Relaxed surfaces of Al5O8H (P63mc)

Miller indices refer to the conventional cell with roughly a = 5.6 Å, c = 8.8 Å. A slab's termination, or an adsorbate's site, needn't be the most stable one. Unless it was free, the lattice is the bulk crystal's, which may come from another functional.

A (10-10) slab with CO added as an adsorbate (Al20CH4O33), relaxed in r2SCAN with the first 35 atoms held:
58
Lattice="5.5768 0 0 0 8.7628 0 0 0 23.5794" pbc="T T F"
H 0 4.538 4.83
O 0 5.315 5.393
O 2.788 4.839 5.763
Al 1.393 5.854 6.498
Al 4.184 5.854 6.498
O 1.531 2.186 6.63
O 4.046 2.186 6.63
Al 2.788 3.51 7.011
O 2.788 6.863 7.141
O 0 6.856 7.17
Al 0 1.588 7.386
Al 2.788 1.073 7.527
O 1.479 4.679 7.958
O 4.098 4.679 7.958
O 1.247 0.365 8.248
O 4.33 0.365 8.248
Al 2.788 6.047 8.807
Al 0 7.754 8.806
Al 0 4.289 8.891
O 2.788 2.3 8.97
O 0 2.51 9.007
O 1.38 6.819 9.648
O 4.197 6.819 9.648
Al 1.37 1.495 9.866
Al 4.206 1.495 9.866
H 2.788 3.901 10.394
O 2.788 4.874 10.398
O 0 0.354 10.475
O 0 4.735 10.604
O 2.788 0.492 10.681
H 2.788 8.283 10.686
Al 1.37 5.876 11.214
Al 4.206 5.876 11.214
O 1.38 2.438 11.431
O 4.197 2.438 11.431
O 2.788 6.677 12.133
O 0 6.888 12.058
Al 0 8.661 12.174
Al 2.788 1.658 12.26
Al 0 3.371 12.284
O 1.242 4.743 12.837
O 4.334 4.743 12.837
O 1.479 0.288 13.089
O 4.097 0.288 13.089
Al 2.788 5.4 13.618
Al 0 5.979 13.678
O 2.789 2.434 13.932
O 0 2.451 13.927
Al 2.789 7.865 13.992
O 1.509 6.6 14.442
O 4.068 6.6 14.442
Al 1.391 1.415 14.57
Al 4.187 1.415 14.57
O 2.789 0.411 15.287
C 2.79 4.44 15.509
O 0 0.854 15.661
H 0 0.039 16.169
O 2.791 4.075 16.574

A (10-10) slab with CO added as an adsorbate (Al20CH4O33), relaxed in r2SCAN with the first 35 atoms held:
58
Lattice="5.5768 0 0 0 8.7628 0 0 0 23.5794" pbc="T T F"
H 0 4.538 4.83
O 0 5.315 5.393
O 2.788 4.839 5.763
Al 1.393 5.854 6.498
Al 4.184 5.854 6.498
O 1.531 2.186 6.63
O 4.046 2.186 6.63
Al 2.788 3.51 7.011
O 2.788 6.863 7.141
O 0 6.856 7.17
Al 0 1.588 7.386
Al 2.788 1.073 7.527
O 1.479 4.679 7.958
O 4.098 4.679 7.958
O 1.247 0.365 8.248
O 4.33 0.365 8.248
Al 2.788 6.047 8.807
Al 0 7.754 8.806
Al 0 4.289 8.891
O 2.788 2.3 8.97
O 0 2.51 9.007
O 1.38 6.819 9.648
O 4.197 6.819 9.648
Al 1.37 1.495 9.866
Al 4.206 1.495 9.866
H 2.788 3.901 10.394
O 2.788 4.874 10.398
O 0 0.354 10.475
O 0 4.735 10.604
O 2.788 0.492 10.681
H 2.788 8.283 10.686
Al 1.37 5.876 11.214
Al 4.206 5.876 11.214
O 1.38 2.438 11.431
O 4.197 2.438 11.431
O 2.786 6.681 12.113
O 0.004 6.892 12.073
Al 0.017 8.675 12.191
Al 2.783 1.657 12.273
Al 0 3.367 12.278
O 1.247 4.743 12.835
O 4.332 4.748 12.831
O 1.487 0.312 13.133
O 4.101 0.285 13.103
Al 2.789 5.455 13.549
Al 5.573 5.97 13.689
O 0.008 2.48 13.935
O 2.82 2.475 13.919
Al 2.775 7.896 14.056
O 1.525 6.563 14.456
O 4.042 6.565 14.453
Al 4.199 1.442 14.554
Al 1.42 1.519 14.652
O 2.805 0.448 15.318
O 5.557 0.815 15.634
H 5.53 8.733 16.088
C 1.498 2.976 16.445
O 1.428 3.693 17.306

A (10-10) slab with CO added as an adsorbate (Al20CH4O33), relaxed in r2SCAN with the first 35 atoms held:
58
Lattice="5.5768 0 0 0 8.7628 0 0 0 23.5794" pbc="T T F"
H 0 4.538 4.83
O 0 5.315 5.393
O 2.788 4.839 5.763
Al 1.393 5.854 6.498
Al 4.184 5.854 6.498
O 1.531 2.186 6.63
O 4.046 2.186 6.63
Al 2.788 3.51 7.011
O 2.788 6.863 7.141
O 0 6.856 7.17
Al 0 1.588 7.386
Al 2.788 1.073 7.527
O 1.479 4.679 7.958
O 4.098 4.679 7.958
O 1.247 0.365 8.248
O 4.33 0.365 8.248
Al 2.788 6.047 8.807
Al 0 7.754 8.806
Al 0 4.289 8.891
O 2.788 2.3 8.97
O 0 2.51 9.007
O 1.38 6.819 9.648
O 4.197 6.819 9.648
Al 1.37 1.495 9.866
Al 4.206 1.495 9.866
H 2.788 3.901 10.394
O 2.788 4.874 10.398
O 0 0.354 10.475
O 0 4.735 10.604
O 2.788 0.492 10.681
H 2.788 8.283 10.686
Al 1.37 5.876 11.214
Al 4.206 5.876 11.214
O 1.38 2.438 11.431
O 4.197 2.438 11.431
O 2.789 6.682 12.113
O 0 6.892 12.073
Al 5.576 8.672 12.189
Al 2.788 1.667 12.275
Al 0 3.37 12.272
O 1.247 4.745 12.829
O 4.331 4.745 12.831
O 1.479 0.295 13.122
O 4.096 0.296 13.12
Al 2.788 5.449 13.554
Al 0.002 5.967 13.693
O 0.002 2.469 13.899
O 2.787 2.477 13.944
Al 2.787 7.888 14.053
O 1.534 6.561 14.451
O 4.047 6.564 14.452
Al 1.389 1.465 14.589
Al 4.187 1.471 14.585
O 2.791 0.446 15.315
O 5.573 0.946 15.692
H 5.524 0.188 16.287
C 4.465 7.379 17.382
O 3.745 6.62 17.795

A (10-10) slab with N2 added as an adsorbate (Al20H4N2O32), relaxed in r2SCAN with the first 35 atoms held:
58
Lattice="5.5768 0 0 0 8.7628 0 0 0 23.5794" pbc="T T F"
H 0 4.538 4.83
O 0 5.315 5.393
O 2.788 4.839 5.763
Al 1.393 5.854 6.498
Al 4.184 5.854 6.498
O 1.531 2.186 6.63
O 4.046 2.186 6.63
Al 2.788 3.51 7.011
O 2.788 6.863 7.141
O 0 6.856 7.17
Al 0 1.588 7.386
Al 2.788 1.073 7.527
O 1.479 4.679 7.958
O 4.098 4.679 7.958
O 1.247 0.365 8.248
O 4.33 0.365 8.248
Al 2.788 6.047 8.807
Al 0 7.754 8.806
Al 0 4.289 8.891
O 2.788 2.3 8.97
O 0 2.51 9.007
O 1.38 6.819 9.648
O 4.197 6.819 9.648
Al 1.37 1.495 9.866
Al 4.206 1.495 9.866
H 2.788 3.901 10.394
O 2.788 4.874 10.398
O 0 0.354 10.475
O 0 4.735 10.604
O 2.788 0.492 10.681
H 2.788 8.283 10.686
Al 1.37 5.876 11.214
Al 4.206 5.876 11.214
O 1.38 2.438 11.431
O 4.197 2.438 11.431
O 2.788 6.675 12.127
O 0 6.886 12.061
Al 0 8.661 12.177
Al 2.788 1.66 12.261
Al 0 3.37 12.284
O 1.245 4.741 12.847
O 4.331 4.741 12.847
O 1.478 0.288 13.096
O 4.098 0.288 13.096
Al 2.789 5.418 13.61
Al 0 5.979 13.683
O 2.788 2.444 13.921
O 5.576 2.458 13.919
Al 2.789 7.877 14.009
O 1.516 6.596 14.44
O 4.061 6.596 14.44
Al 1.392 1.435 14.565
Al 4.184 1.435 14.566
O 2.787 0.428 15.294
O 0 0.883 15.666
N 2.794 4.514 15.657
H 0.008 0.079 16.19
N 2.798 4.272 16.723

A (10-10) slab with N2 added as an adsorbate (Al20H4N2O32), relaxed in r2SCAN with the first 35 atoms held:
58
Lattice="5.5768 0 0 0 8.7628 0 0 0 23.5794" pbc="T T F"
H 0 4.538 4.83
O 0 5.315 5.393
O 2.788 4.839 5.763
Al 1.393 5.854 6.498
Al 4.184 5.854 6.498
O 1.531 2.186 6.63
O 4.046 2.186 6.63
Al 2.788 3.51 7.011
O 2.788 6.863 7.141
O 0 6.856 7.17
Al 0 1.588 7.386
Al 2.788 1.073 7.527
O 1.479 4.679 7.958
O 4.098 4.679 7.958
O 1.247 0.365 8.248
O 4.33 0.365 8.248
Al 2.788 6.047 8.807
Al 0 7.754 8.806
Al 0 4.289 8.891
O 2.788 2.3 8.97
O 0 2.51 9.007
O 1.38 6.819 9.648
O 4.197 6.819 9.648
Al 1.37 1.495 9.866
Al 4.206 1.495 9.866
H 2.788 3.901 10.394
O 2.788 4.874 10.398
O 0 0.354 10.475
O 0 4.735 10.604
O 2.788 0.492 10.681
H 2.788 8.283 10.686
Al 1.37 5.876 11.214
Al 4.206 5.876 11.214
O 1.38 2.438 11.431
O 4.197 2.438 11.431
O 2.788 6.682 12.111
O 0 6.892 12.073
Al 0 8.672 12.189
Al 2.788 1.666 12.274
Al 0 3.372 12.272
O 1.247 4.746 12.83
O 4.33 4.746 12.83
O 1.479 0.296 13.123
O 4.098 0.297 13.122
Al 2.788 5.452 13.552
Al 0 5.968 13.693
O 0.001 2.471 13.902
O 2.788 2.481 13.941
Al 2.788 7.89 14.064
O 1.531 6.565 14.451
O 4.046 6.565 14.451
Al 1.391 1.471 14.586
Al 4.186 1.473 14.584
O 2.79 0.454 15.317
O 5.576 0.948 15.693
H 5.558 0.191 16.284
N 4.614 7.381 17.56
N 3.943 6.622 17.969
